Relaxed point defects in N5Mg2Li11 (P63/mmc)

Each is one defect in a periodic cell, named by the atoms that it adds and removes. Nearby atoms may have rearranged, and its site needn't be the most stable one. Unless it was free, the lattice is the bulk crystal's, which may come from another functional.

One N vacancy (Li198Mg36N89, charge +1), loosely relaxed in r2SCAN:
323
Lattice="10.5628 0 0 5.2814 9.1476 0 0 0 30.3915" pbc="T T T"
Li 1.921 0.917 0.508
Li 8.638 0.92 0.504
Li 3.553 4.083 0.526
Li 7.015 4.086 0.529
Li 10.56 4.259 0.508
Li 5.284 7.088 0.532
Li 5.283 0.999 0.556
Li 8.814 7.12 0.558
Li 12.306 7.126 0.557
N 3.52 2.026 1.492
N 7.04 2.025 1.49
N 5.28 5.08 1.486
N 8.807 5.089 1.489
N 12.317 5.089 1.49
N 7.048 8.129 1.488
N 10.559 8.13 1.51
N 14.073 8.135 1.49
Mg 5.28 3.047 2.058
Mg 1.841 3.099 2.099
Mg 8.716 3.099 2.097
Mg 7.042 6.096 2.052
Mg 10.561 6.116 2.096
Mg 14.082 6.1 2.054
Mg 5.281 9.049 2.102
Mg 8.814 9.137 2.092
Mg 12.302 9.137 2.096
Li 3.544 2.017 3.49
Li 7.015 2.02 3.489
Li 5.284 5.085 3.477
Li 8.8 5.108 3.49
Li 12.32 5.11 3.49
Li 7.065 8.114 3.49
Li 10.561 8.132 3.508
Li 14.058 8.113 3.489
Li 10.565 2.04 3.575
N 10.563 0.008 4.411
Li 1.768 1.007 4.4
Li 5.278 1.007 4.44
Li 8.79 1.009 4.39
N 5.281 3.043 4.427
N 8.808 3.047 4.409
N 12.318 3.046 4.412
Li 3.518 4.064 4.414
Li 7.038 4.063 4.418
Li 10.56 4.078 4.407
N 7.045 6.101 4.425
N 10.561 6.105 4.436
N 14.077 6.102 4.427
Li 5.277 7.112 4.419
Li 8.804 7.115 4.439
Li 12.312 7.116 4.439
N 8.806 9.144 4.433
N 12.319 9.146 4.433
Li 3.524 2.03 5.577
Li 7.038 2.025 5.576
Li 10.559 2.026 5.608
Li 5.278 5.08 5.571
Li 8.8 5.091 5.578
Li 12.325 5.089 5.578
Li 7.047 8.13 5.577
Li 10.559 8.128 5.591
Li 14.075 8.132 5.576
Li 3.516 0.003 6.526
Li 7.042 0.001 6.527
Li 1.763 3.052 6.522
Li 5.283 3.052 6.521
Li 8.795 3.053 6.521
Li 3.526 6.1 6.521
Li 7.033 6.096 6.522
Li 10.562 6.093 6.528
Li 5.28 9.137 6.524
Li 1.761 1.018 7.614
Li 5.282 1.019 7.613
Li 8.803 1.018 7.613
N 3.517 2.032 7.587
N 7.041 2.032 7.586
N 10.56 2.031 7.592
Li 3.523 4.068 7.61
Li 7.042 4.068 7.613
Li 10.564 4.067 7.614
N 5.28 5.081 7.589
N 8.8 5.079 7.587
N 12.321 5.079 7.588
Li 5.283 7.115 7.615
Li 8.802 7.116 7.612
Li 12.326 7.115 7.613
N 7.038 8.13 7.587
N 10.561 8.13 7.596
N 14.083 8.13 7.587
Li 10.561 -0.001 8.7
Li 1.76 3.049 8.699
Li 5.279 3.05 8.699
Li 8.8 3.048 8.698
Li 3.519 6.095 8.699
Li 7.04 6.096 8.7
Li 10.561 6.1 8.703
Li 8.802 9.145 8.702
Li 12.319 9.145 8.702
Li 3.519 2.032 9.639
Li 7.04 2.033 9.638
Li 10.561 2.032 9.641
Li 5.279 5.081 9.64
Li 8.8 5.079 9.639
Li 12.321 5.08 9.639
Li 7.039 8.13 9.639
Li 10.561 8.13 9.642
Li 14.082 8.129 9.639
N 5.28 3.048 10.746
N 8.8 3.048 10.746
N 12.321 3.048 10.746
N 3.519 6.097 10.746
N 7.04 6.097 10.746
N 10.561 6.097 10.748
N 5.279 9.146 10.747
N 8.8 9.146 10.748
N 12.321 9.146 10.748
Li 1.755 1.012 10.798
Li 5.276 1.013 10.799
Li 8.797 1.012 10.797
Li 3.516 4.062 10.798
Li 7.037 4.061 10.798
Li 10.558 4.062 10.799
Li 5.276 7.111 10.799
Li 8.797 7.11 10.798
Li 12.318 7.11 10.799
Li 3.518 2.031 11.724
Li 7.04 2.031 11.724
Li 10.56 2.031 11.724
Li 5.279 5.08 11.724
Li 8.8 5.08 11.724
Li 12.321 5.08 11.724
Li 7.04 8.13 11.724
Li 10.56 8.129 11.725
Li 14.081 8.13 11.724
Mg 5.279 3.047 13.153
Mg 8.8 3.047 13.153
Mg 12.321 3.047 13.153
Mg 7.039 6.096 13.153
Mg 10.56 6.096 13.153
Mg 14.081 6.096 13.153
Mg 5.279 9.145 13.153
Mg 8.799 9.145 13.153
Mg 12.321 9.145 13.153
N 3.519 2.032 13.7
N 7.04 2.032 13.7
N 10.561 2.031 13.7
N 5.28 5.08 13.7
N 8.801 5.081 13.7
N 12.322 5.081 13.7
N 7.04 8.13 13.7
N 10.561 8.129 13.7
N 14.082 8.13 13.7
Li 1.762 1.018 14.641
Li 5.283 1.018 14.641
Li 8.804 1.018 14.641
Li 3.523 4.067 14.641
Li 7.044 4.067 14.641
Li 10.564 4.067 14.641
Li 5.283 7.116 14.641
Li 8.804 7.116 14.641
Li 12.325 7.116 14.641
Li 3.52 2.032 15.763
Li 7.041 2.032 15.763
Li 10.562 2.032 15.763
Li 5.28 5.081 15.763
Li 8.801 5.081 15.763
Li 12.322 5.081 15.763
Li 7.041 8.13 15.763
Li 10.562 8.13 15.763
Li 14.083 8.13 15.763
N 1.763 1.019 16.693
N 5.284 1.018 16.693
N 8.805 1.018 16.693
N 3.523 4.068 16.693
N 7.044 4.068 16.693
N 10.565 4.068 16.693
N 5.284 7.117 16.693
N 8.805 7.117 16.694
N 12.326 7.117 16.693
Mg 0.004 0.003 17.253
Mg 3.524 0.003 17.253
Mg 7.045 0.003 17.253
Mg 1.764 3.052 17.254
Mg 5.285 3.052 17.253
Mg 8.806 3.052 17.253
Mg 3.524 6.101 17.253
Mg 7.045 6.102 17.253
Mg 10.566 6.102 17.253
Li 1.763 1.019 18.674
Li 5.284 1.02 18.674
Li 8.806 1.019 18.674
Li 3.524 4.068 18.673
Li 7.045 4.068 18.674
Li 10.566 4.068 18.674
Li 5.284 7.118 18.674
Li 8.805 7.117 18.674
Li 12.327 7.117 18.674
N 0.003 0.003 19.641
N 3.524 0.002 19.642
N 7.045 0.002 19.642
Li 3.527 2.038 19.601
Li 7.048 2.038 19.601
Li 10.569 2.038 19.602
N 1.763 3.052 19.642
N 5.284 3.052 19.64
N 8.805 3.052 19.642
Li 5.287 5.087 19.601
Li 8.808 5.087 19.601
Li 12.329 5.087 19.601
N 3.524 6.101 19.64
N 7.045 6.101 19.64
N 10.566 6.101 19.642
Li 7.048 8.137 19.601
Li 10.569 8.136 19.601
Li 14.089 8.137 19.601
Li 1.764 1.019 20.76
Li 5.284 1.018 20.759
Li 8.805 1.019 20.76
Li 3.524 4.068 20.758
Li 7.045 4.068 20.758
Li 10.566 4.069 20.76
Li 5.285 7.118 20.758
Li 8.806 7.118 20.759
Li 12.326 7.118 20.759
Li 0.003 0.001 21.699
Li 3.525 0.002 21.7
Li 7.044 0.002 21.7
Li 1.764 3.052 21.699
Li 5.284 3.052 21.697
Li 8.804 3.052 21.699
Li 3.524 6.101 21.697
Li 7.045 6.101 21.697
Li 10.566 6.102 21.7
N 1.763 1.02 22.803
N 5.284 1.019 22.802
N 8.806 1.019 22.803
Li 3.52 2.033 22.787
Li 7.042 2.033 22.787
Li 10.562 2.033 22.785
N 3.524 4.068 22.799
N 7.045 4.068 22.799
N 10.566 4.068 22.803
Li 5.281 5.082 22.784
Li 8.802 5.082 22.787
Li 12.323 5.082 22.787
N 5.285 7.118 22.799
N 8.805 7.118 22.802
N 12.326 7.118 22.802
Li 7.042 8.132 22.787
Li 10.562 8.131 22.789
Li 14.083 8.132 22.787
Li 3.523 0.003 23.878
Li 7.044 0.003 23.878
Li 10.565 0.006 23.877
Li 8.808 3.05 23.877
Li 12.322 3.05 23.877
Li 5.284 3.051 23.873
Li 3.523 6.101 23.873
Li 7.045 6.101 23.874
Li 10.565 6.101 23.878
Li 1.764 1.018 24.822
Li 5.285 1.023 24.82
Li 8.804 1.018 24.821
Li 3.522 4.067 24.812
Li 7.047 4.067 24.812
Li 10.565 4.07 24.822
Li 5.284 7.121 24.812
Li 8.802 7.116 24.819
Li 12.329 7.116 24.82
N 0.002 0.002 25.967
N 3.523 0.003 25.967
N 7.044 0.002 25.966
Li 3.527 2.035 25.973
Li 7.046 2.036 25.974
Li 10.567 2.038 25.973
N 1.763 3.052 25.969
N 5.283 3.053 25.959
N 8.804 3.052 25.967
Li 5.286 5.087 25.962
Li 8.809 5.089 25.974
Li 12.327 5.09 25.973
N 3.523 6.101 25.959
N 7.043 6.101 25.96
N 10.565 6.101 25.966
Li 7.049 8.137 25.974
Li 10.568 8.137 25.968
Li 14.086 8.137 25.973
Li 1.757 1.022 26.908
Li 5.284 1.01 26.906
Li 8.808 1.02 26.907
Li 3.523 4.067 26.89
Li 7.041 4.069 26.89
Li 10.566 4.064 26.907
Li 5.283 7.117 26.89
Li 8.814 7.122 26.905
Li 12.316 7.123 26.906
Mg 3.52 0.006 28.316
Mg 7.047 0.005 28.319
Mg 1.778 3.061 28.31
Mg 5.284 3.054 28.286
Mg 8.788 3.06 28.306
Mg 3.525 6.1 28.283
Mg 7.042 6.101 28.283
Mg 10.567 6.098 28.317
Mg 5.284 9.131 28.308
N 1.752 1.023 28.9
N 5.283 1.022 28.897
N 8.813 1.023 28.899
N 3.53 4.073 28.883
N 7.037 4.074 28.883
N 10.563 4.057 28.9
N 5.282 7.108 28.883
N 8.802 7.116 28.896
N 12.328 7.116 28.897
Li 10.56 2.034 29.701
Li 3.553 2.062 29.799
Li 7.006 2.066 29.798
Li 5.28 5.085 29.783
Li 8.756 5.097 29.798
Li 12.366 5.096 29.799
Li 7.034 8.083 29.796
Li 10.557 8.129 29.818
Li 14.092 8.079 29.799

One N vacancy (Li198Mg36N89, charge -1), relaxed in r2SCAN:
323
Lattice="10.5628 0 0 5.2814 9.1476 0 0 0 30.3915" pbc="T T T"
Li 8.802 1.016 0.549
Li 1.762 1.016 0.552
Li 5.283 1.019 0.564
Li 3.533 4.073 0.554
Li 7.034 4.073 0.563
Li 10.563 4.068 0.551
Li 5.283 7.105 0.564
Li 8.8 7.115 0.561
Li 12.327 7.116 0.564
N 10.56 2.031 1.431
N 3.523 2.027 1.462
N 7.033 2.027 1.466
N 5.278 5.079 1.476
N 8.8 5.085 1.464
N 12.319 5.086 1.462
N 7.044 8.126 1.465
N 10.559 8.129 1.478
N 14.075 8.125 1.467
Mg 8.792 3.046 2.037
Mg 1.767 3.051 2.03
Mg 15.838 9.141 2.038
Mg 5.274 3.044 2.06
Mg 7.044 6.097 2.064
Mg 10.558 6.094 2.05
Mg 14.074 6.092 2.061
Mg 8.796 9.144 2.053
Mg 12.322 9.146 2.057
Li 10.58 2.048 3.375
Li 3.487 2.034 3.455
Li 7.044 2.059 3.456
Li 8.809 5.033 3.457
Li 12.301 5.046 3.455
Li 5.292 5.091 3.465
Li 10.562 8.13 3.465
Li 14.112 8.119 3.456
Li 7 8.153 3.457
N 8.785 3.05 4.333
N 1.776 3.057 4.325
Li 8.791 7.107 4.329
N 5.274 9.132 4.333
Li 5.274 1.005 4.365
Li 8.791 1.008 4.386
N 5.276 3.035 4.405
Li 3.517 4.062 4.375
Li 7.037 4.06 4.42
N 7.04 6.095 4.403
N 10.558 6.106 4.407
N 14.071 6.098 4.406
Li 5.276 7.111 4.43
Li 12.312 7.111 4.359
N 8.807 9.138 4.408
N 12.309 9.139 4.412
Li 1.754 1.012 4.453
Li 10.557 4.06 4.468
Li 10.529 2.005 5.366
Li 3.555 2.002 5.551
Li 7.026 1.982 5.55
Li 5.28 5.081 5.561
Li 8.8 5.138 5.557
Li 12.322 5.132 5.552
Li 7.09 8.112 5.556
Li 10.536 8.11 5.554
Li 14.03 8.142 5.551
Li 1.846 3.102 6.405
Li 8.69 3.125 6.413
Li 5.289 9.002 6.414
Li 3.503 0.015 6.507
Li 5.306 3.055 6.491
Li 3.551 6.12 6.492
Li 7.001 6.085 6.497
Li 10.565 6.064 6.508
Li 12.298 9.135 6.502
Li 1.735 1.018 7.596
Li 5.276 1.018 7.601
Li 8.799 1.012 7.596
N 3.519 2.043 7.597
N 7.03 2.042 7.597
Li 10.553 4.04 7.601
Li 3.539 4.078 7.591
Li 7.029 4.081 7.596
N 5.284 5.084 7.598
N 8.795 5.075 7.599
N 12.328 5.073 7.598
Li 5.286 7.098 7.605
Li 8.793 7.109 7.596
Li 12.323 7.107 7.596
N 7.033 8.128 7.599
N 10.559 8.128 7.598
N 14.084 8.117 7.598
Li 3.497 0.012 8.689
Li 5.3 3.065 8.701
Li 3.54 6.107 8.702
Li 7.012 6.079 8.703
Li 10.565 6.074 8.688
Li 12.307 9.134 8.694
Li 1.857 3.101 8.786
Li 8.684 3.119 8.783
Li 5.287 9.013 8.785
Li 3.562 1.999 9.645
Li 7.01 1.982 9.644
Li 5.28 5.088 9.635
Li 8.814 5.127 9.64
Li 12.31 5.124 9.645
Li 7.085 8.11 9.639
Li 10.539 8.12 9.642
Li 14.033 8.129 9.643
Li 10.537 2.021 9.83
Li 1.755 1.012 10.739
Li 10.557 4.061 10.746
Li 5.274 1.005 10.84
Li 8.792 1.009 10.793
N 5.276 3.034 10.788
Li 3.518 4.062 10.818
Li 7.037 4.06 10.773
N 7.039 6.095 10.795
N 10.558 6.106 10.79
N 14.071 6.098 10.79
Li 5.276 7.112 10.771
Li 12.313 7.11 10.834
N 8.808 9.138 10.788
N 12.308 9.138 10.782
N 1.776 3.058 10.869
N 8.786 3.052 10.863
Li 8.792 7.107 10.861
N 5.276 9.133 10.865
Li 3.484 2.035 11.74
Li 7.052 2.058 11.739
Li 8.801 5.038 11.74
Li 5.293 5.089 11.731
Li 12.308 5.05 11.741
Li 10.562 8.126 11.731
Li 14.11 8.126 11.739
Li 7.003 8.154 11.74
Li 10.576 2.036 11.821
Mg 5.274 3.043 13.134
Mg 7.043 6.099 13.134
Mg 10.558 6.093 13.145
Mg 14.076 6.095 13.135
Mg 8.797 9.145 13.144
Mg 12.321 9.146 13.139
Mg 8.794 3.047 13.159
Mg 1.765 3.052 13.164
Mg 5.275 9.138 13.16
N 3.523 2.027 13.732
N 7.034 2.027 13.729
N 5.278 5.079 13.72
N 8.8 5.085 13.732
N 12.32 5.086 13.733
N 7.044 8.127 13.731
N 10.559 8.128 13.718
N 14.075 8.126 13.73
N 10.56 2.03 13.764
Li 1.763 1.017 14.644
Li 5.283 1.019 14.632
Li 8.802 1.017 14.646
Li 3.532 4.073 14.639
Li 7.034 4.073 14.632
Li 10.563 4.067 14.645
Li 5.283 7.104 14.634
Li 8.801 7.115 14.635
Li 12.326 7.115 14.631
Li 3.524 2.032 15.762
Li 7.037 2.033 15.76
Li 10.562 2.032 15.775
Li 5.282 5.081 15.764
Li 8.799 5.084 15.761
Li 12.324 5.085 15.762
Li 7.042 8.128 15.761
Li 10.562 8.13 15.754
Li 14.081 8.127 15.76
N 1.764 1.018 16.712
N 5.285 1.019 16.706
N 8.804 1.019 16.711
N 3.525 4.069 16.707
N 7.043 4.068 16.705
N 10.566 4.069 16.712
N 5.284 7.116 16.705
N 8.805 7.118 16.707
N 12.325 7.117 16.706
Mg 0.003 0.002 17.26
Mg 3.525 0.003 17.258
Mg 7.045 0.003 17.257
Mg 1.765 3.053 17.26
Mg 5.285 3.052 17.26
Mg 8.805 3.053 17.26
Mg 3.524 6.102 17.259
Mg 7.046 6.102 17.259
Mg 10.566 6.102 17.258
Li 1.765 1.019 18.681
Li 5.285 1.018 18.679
Li 8.805 1.019 18.681
Li 3.526 4.07 18.68
Li 7.045 4.07 18.679
Li 10.566 4.07 18.681
Li 5.285 7.117 18.68
Li 8.807 7.119 18.68
Li 12.326 7.119 18.679
Li 3.528 2.038 19.607
Li 7.048 2.038 19.607
Li 10.569 2.039 19.605
N 5.285 3.053 19.649
Li 5.288 5.088 19.608
Li 8.809 5.088 19.607
Li 12.329 5.088 19.607
N 3.525 6.102 19.65
N 7.045 6.102 19.649
Li 7.049 8.137 19.607
Li 10.569 8.137 19.608
Li 14.09 8.137 19.607
N 0.003 0.002 19.651
N 3.525 0.003 19.652
N 7.045 0.003 19.651
N 1.765 3.053 19.651
N 8.805 3.053 19.651
N 10.566 6.102 19.652
Li 1.765 1.02 20.765
Li 5.285 1.02 20.765
Li 8.806 1.02 20.765
Li 3.524 4.069 20.765
Li 7.047 4.069 20.765
Li 10.567 4.069 20.765
Li 5.285 7.12 20.765
Li 8.807 7.119 20.765
Li 12.327 7.119 20.765
Li 0.004 0.004 21.706
Li 3.525 0.003 21.706
Li 7.046 0.003 21.706
Li 1.764 3.053 21.706
Li 5.285 3.053 21.705
Li 8.806 3.053 21.706
Li 3.525 6.102 21.705
Li 7.046 6.102 21.705
Li 10.567 6.102 21.706
N 1.765 1.02 22.794
N 5.286 1.021 22.793
N 8.807 1.02 22.793
Li 3.522 2.034 22.794
Li 7.043 2.034 22.794
Li 10.564 2.034 22.794
N 3.526 4.07 22.794
N 7.046 4.07 22.794
N 10.567 4.069 22.794
Li 5.282 5.083 22.794
Li 8.803 5.083 22.794
Li 12.324 5.083 22.794
N 5.286 7.119 22.794
N 8.807 7.119 22.794
N 12.328 7.119 22.794
Li 7.043 8.132 22.794
Li 10.564 8.132 22.794
Li 14.085 8.132 22.794
Li 0.004 0.004 23.881
Li 3.525 0.003 23.881
Li 7.045 0.003 23.881
Li 1.764 3.053 23.881
Li 5.285 3.053 23.881
Li 8.806 3.053 23.881
Li 3.525 6.102 23.882
Li 7.046 6.102 23.882
Li 10.567 6.102 23.881
Li 1.765 1.02 24.822
Li 5.286 1.02 24.822
Li 8.806 1.02 24.822
Li 3.524 4.069 24.822
Li 7.047 4.069 24.822
Li 10.567 4.069 24.822
Li 5.285 7.12 24.822
Li 8.807 7.119 24.822
Li 12.327 7.119 24.822
N 0.004 0.002 25.936
N 3.525 0.003 25.935
N 7.045 0.003 25.935
N 1.765 3.053 25.935
N 5.285 3.053 25.937
N 8.805 3.053 25.936
N 3.525 6.102 25.937
N 7.045 6.102 25.938
N 10.566 6.103 25.936
Li 3.528 2.039 25.98
Li 7.048 2.039 25.98
Li 10.569 2.039 25.982
Li 5.288 5.088 25.978
Li 8.809 5.088 25.98
Li 12.33 5.089 25.98
Li 7.049 8.137 25.98
Li 10.569 8.137 25.979
Li 14.09 8.137 25.98
Li 1.765 1.019 26.906
Li 5.285 1.018 26.908
Li 8.805 1.019 26.906
Li 3.526 4.07 26.907
Li 7.045 4.07 26.907
Li 10.566 4.07 26.906
Li 5.285 7.117 26.908
Li 8.807 7.119 26.907
Li 12.326 7.119 26.908
Mg 0.004 0.002 28.327
Mg 3.525 0.003 28.329
Mg 7.045 0.003 28.33
Mg 1.765 3.053 28.327
Mg 5.285 3.052 28.327
Mg 8.805 3.053 28.327
Mg 3.524 6.102 28.327
Mg 7.046 6.102 28.328
Mg 10.566 6.102 28.329
N 1.764 1.019 28.876
N 5.284 1.019 28.881
N 8.804 1.018 28.876
N 3.525 4.069 28.88
N 7.043 4.069 28.882
N 10.566 4.069 28.875
N 5.284 7.116 28.882
N 8.805 7.118 28.881
N 12.326 7.118 28.881
Li 3.524 2.031 29.825
Li 7.036 2.033 29.827
Li 10.562 2.032 29.812
Li 5.282 5.082 29.823
Li 8.799 5.084 29.826
Li 12.323 5.085 29.825
Li 7.041 8.127 29.826
Li 10.562 8.131 29.833
Li 14.082 8.126 29.827

One N vacancy (Li198Mg36N89, charge +2, atomic moments summing to 0.3 μB), relaxed in r2SCAN:
323
Lattice="10.5628 0 0 5.2814 9.1476 0 0 0 30.3915" pbc="T T T"
Li 1.959 0.899 0.489
Li 8.602 0.9 0.485
Li 5.282 0.984 0.538
Li 3.581 4.102 0.482
Li 6.984 4.104 0.484
Li 10.56 4.298 0.49
Li 5.285 7.048 0.484
Li 8.827 7.13 0.54
Li 12.295 7.133 0.538
N 3.521 2.01 1.491
N 7.037 2.012 1.491
N 5.279 5.081 1.466
N 8.814 5.092 1.49
N 12.304 5.093 1.491
N 7.056 8.136 1.49
N 10.56 8.129 1.505
N 14.064 8.138 1.491
Mg 5.278 3.049 2.052
Mg 7.039 6.096 2.055
Mg 10.558 6.131 2.107
Mg 14.081 6.095 2.052
Mg 8.828 9.127 2.106
Mg 12.29 9.128 2.107
Mg 1.952 3.16 2.153
Mg 8.604 3.159 2.153
Mg 5.278 8.921 2.154
Li 3.591 1.985 3.51
Li 6.964 1.988 3.51
Li 5.28 5.083 3.475
Li 8.803 5.161 3.511
Li 12.316 5.165 3.511
Li 7.11 8.09 3.511
Li 10.561 8.131 3.524
Li 14.007 8.086 3.51
Li 10.563 2.035 3.559
N 10.56 0.012 4.359
Li 1.773 1.002 4.384
Li 8.779 1.003 4.373
N 5.278 3.033 4.419
N 8.811 3.042 4.358
N 12.311 3.042 4.36
Li 3.517 4.062 4.435
Li 7.034 4.062 4.44
Li 10.558 4.083 4.39
N 7.051 6.104 4.416
N 10.559 6.105 4.439
N 14.068 6.104 4.419
Li 5.275 7.109 4.443
N 8.806 9.141 4.438
N 12.314 9.142 4.438
Li 5.276 0.988 4.496
Li 8.817 7.122 4.488
Li 12.297 7.123 4.493
Li 3.516 2.02 5.593
Li 7.044 2.012 5.592
Li 10.554 2.023 5.595
Li 5.274 5.075 5.582
Li 8.81 5.092 5.594
Li 12.313 5.087 5.593
Li 7.057 8.137 5.593
Li 10.556 8.125 5.621
Li 14.063 8.143 5.592
Li 5.282 3.045 6.536
Li 8.803 3.049 6.535
Li 12.312 3.045 6.535
Li 3.522 6.101 6.536
Li 7.031 6.095 6.535
Li 5.28 9.143 6.537
Li 3.513 0.005 6.557
Li 7.04 0 6.557
Li 10.562 6.086 6.557
Li 1.759 1.017 7.634
Li 5.281 1.02 7.639
Li 8.802 1.017 7.63
N 3.513 2.032 7.58
N 7.042 2.032 7.579
N 10.559 2.03 7.565
Li 3.522 4.067 7.619
Li 7.04 4.067 7.624
Li 10.562 4.065 7.636
N 5.278 5.08 7.581
N 8.799 5.075 7.579
N 12.319 5.075 7.58
Li 5.281 7.114 7.629
Li 8.799 7.114 7.632
Li 12.326 7.114 7.637
N 7.034 8.131 7.579
N 10.559 8.129 7.604
N 14.084 8.131 7.579
Li 8.791 3.048 8.71
Li 1.768 3.052 8.709
Li 5.276 3.057 8.711
Li 3.522 6.089 8.712
Li 7.037 6.093 8.712
Li 10.558 6.104 8.725
Li 8.803 9.14 8.725
Li 12.318 9.144 8.725
Li 15.839 9.141 8.711
Li 10.562 2.034 9.644
Li 3.519 2.033 9.651
Li 7.035 2.036 9.651
Li 5.28 5.082 9.653
Li 8.796 5.075 9.651
Li 12.322 5.078 9.651
Li 7.032 8.126 9.651
Li 10.561 8.131 9.662
Li 14.085 8.123 9.65
N 5.279 3.048 10.739
N 8.8 3.047 10.736
N 12.321 3.047 10.736
N 3.519 6.097 10.739
N 7.039 6.096 10.739
N 10.561 6.096 10.746
N 8.8 9.146 10.746
N 12.321 9.146 10.746
N 15.842 9.146 10.736
Li 1.755 1.012 10.807
Li 5.276 1.013 10.815
Li 8.797 1.012 10.805
Li 3.516 4.061 10.811
Li 7.036 4.061 10.813
Li 10.557 4.061 10.81
Li 5.276 7.11 10.815
Li 8.796 7.11 10.811
Li 12.319 7.11 10.814
Li 3.516 2.03 11.734
Li 7.042 2.028 11.734
Li 10.559 2.029 11.732
Li 5.278 5.079 11.735
Li 8.802 5.081 11.734
Li 12.319 5.08 11.735
Li 7.042 8.132 11.734
Li 10.56 8.129 11.739
Li 14.08 8.133 11.734
Mg 5.279 3.046 13.167
Mg 8.8 3.047 13.168
Mg 12.32 3.046 13.168
Mg 7.039 6.096 13.168
Mg 10.56 6.096 13.167
Mg 14.081 6.097 13.168
Mg 8.799 9.145 13.168
Mg 12.32 9.145 13.168
Mg 15.841 9.145 13.168
N 3.519 2.032 13.707
N 7.04 2.032 13.707
N 10.561 2.031 13.706
N 5.28 5.081 13.706
N 8.8 5.08 13.707
N 12.322 5.08 13.707
N 7.04 8.13 13.707
N 10.561 8.13 13.709
N 14.082 8.13 13.707
Li 1.763 1.018 14.653
Li 5.284 1.017 14.653
Li 8.804 1.018 14.652
Li 3.523 4.067 14.651
Li 7.044 4.068 14.652
Li 10.565 4.068 14.653
Li 5.284 7.117 14.652
Li 8.805 7.117 14.653
Li 12.324 7.117 14.653
Li 3.521 2.033 15.773
Li 7.041 2.033 15.773
Li 10.562 2.033 15.772
Li 5.281 5.082 15.772
Li 8.801 5.082 15.773
Li 12.324 5.082 15.773
Li 7.041 8.13 15.773
Li 10.562 8.131 15.774
Li 14.084 8.13 15.773
N 1.764 1.02 16.697
N 5.285 1.02 16.697
N 8.806 1.02 16.696
N 3.524 4.069 16.695
N 7.045 4.069 16.695
N 10.566 4.069 16.697
N 5.285 7.118 16.695
N 8.806 7.118 16.697
N 12.327 7.118 16.697
Mg 0.004 0.004 17.259
Mg 3.525 0.004 17.26
Mg 7.047 0.004 17.26
Mg 1.765 3.053 17.259
Mg 5.286 3.053 17.26
Mg 8.807 3.053 17.259
Mg 3.526 6.102 17.26
Mg 7.046 6.102 17.26
Mg 10.567 6.102 17.26
Li 1.764 1.021 18.676
Li 5.286 1.022 18.675
Li 8.807 1.021 18.676
Li 3.524 4.069 18.673
Li 7.047 4.069 18.673
Li 10.567 4.069 18.676
Li 5.286 7.12 18.673
Li 8.805 7.118 18.675
Li 12.329 7.118 18.675
N 0.004 0.004 19.645
N 3.525 0.004 19.647
N 7.046 0.004 19.646
Li 3.528 2.039 19.598
Li 7.049 2.039 19.598
Li 10.57 2.039 19.599
N 1.765 3.053 19.645
N 5.286 3.053 19.641
N 8.807 3.053 19.645
Li 5.288 5.089 19.593
Li 8.81 5.089 19.598
Li 12.33 5.089 19.598
N 3.525 6.102 19.641
N 7.046 6.102 19.641
N 10.567 6.102 19.646
Li 7.049 8.138 19.598
Li 10.57 8.138 19.594
Li 14.09 8.138 19.598
Li 1.765 1.021 20.758
Li 5.286 1.016 20.756
Li 8.807 1.021 20.758
Li 3.527 4.071 20.752
Li 7.045 4.071 20.752
Li 10.567 4.069 20.758
Li 5.286 7.117 20.752
Li 8.811 7.121 20.756
Li 12.324 7.121 20.756
Li 3.525 0.004 21.694
Li 7.046 0.004 21.694
Li 5.285 3.049 21.686
Li 1.77 3.056 21.692
Li 8.801 3.056 21.691
Li 7.049 6.104 21.685
Li 10.567 6.102 21.694
Li 14.085 6.104 21.686
Li 5.285 9.145 21.691
N 1.764 1.021 22.808
N 5.285 1.02 22.805
N 8.807 1.021 22.808
Li 3.521 2.033 22.779
Li 7.043 2.033 22.778
Li 10.564 2.034 22.768
N 3.525 4.07 22.797
N 7.046 4.07 22.797
N 10.567 4.069 22.808
Li 5.282 5.083 22.764
Li 8.804 5.083 22.778
Li 12.323 5.083 22.779
N 5.286 7.119 22.797
N 8.807 7.119 22.805
N 12.327 7.119 22.805
Li 7.043 8.133 22.778
Li 10.564 8.132 22.776
Li 14.084 8.133 22.778
Li 3.53 0 23.869
Li 7.04 0 23.869
Li 10.566 0.017 23.866
Li 8.818 3.046 23.866
Li 12.315 3.046 23.867
Li 5.285 3.061 23.856
Li 3.531 6.098 23.856
Li 7.039 6.098 23.856
Li 10.566 6.109 23.869
Li 1.773 1.015 24.813
Li 5.285 1.042 24.808
Li 8.798 1.015 24.813
Li 3.516 4.064 24.795
Li 7.056 4.065 24.795
Li 10.566 4.08 24.813
Li 5.286 7.13 24.795
Li 8.788 7.108 24.808
Li 12.346 7.108 24.808
Li 5.287 5.088 25.929
Li 10.569 8.137 25.933
N 0.003 0.002 25.976
N 3.523 0.004 25.976
N 7.046 0.004 25.976
Li 3.528 2.035 25.963
Li 7.047 2.035 25.963
Li 10.568 2.039 25.951
N 1.764 3.053 25.976
N 5.284 3.053 25.955
N 8.804 3.053 25.976
Li 8.81 5.091 25.964
Li 12.327 5.091 25.963
N 3.524 6.102 25.955
N 7.045 6.102 25.955
N 10.566 6.1 25.976
Li 7.051 8.138 25.964
Li 14.086 8.138 25.963
Li 1.75 1.028 26.899
Li 5.285 0.992 26.892
Li 8.817 1.026 26.899
Li 3.531 4.073 26.867
Li 7.036 4.073 26.867
Li 10.566 4.054 26.898
Li 5.283 7.109 26.867
Li 8.829 7.132 26.892
Li 12.302 7.133 26.892
Mg 5.284 3.051 28.243
Mg 7.046 6.103 28.242
Mg 14.085 6.102 28.243
Mg 3.518 0.007 28.297
Mg 7.051 0.007 28.299
Mg 1.794 3.071 28.279
Mg 8.773 3.071 28.278
Mg 10.566 6.095 28.297
Mg 5.285 9.114 28.279
N 1.744 1.03 28.906
N 5.283 1.026 28.893
N 8.823 1.03 28.905
N 10.565 4.047 28.906
N 3.537 4.076 28.869
N 7.03 4.077 28.869
N 5.284 7.101 28.869
N 8.799 7.114 28.893
N 12.331 7.114 28.893
Li 10.561 2.032 29.584
Li 5.28 5.082 29.715
Li 3.561 2.071 29.778
Li 6.995 2.074 29.777
Li 8.745 5.101 29.776
Li 12.376 5.099 29.778
Li 7.029 8.071 29.775
Li 10.559 8.129 29.787
Li 14.095 8.069 29.777
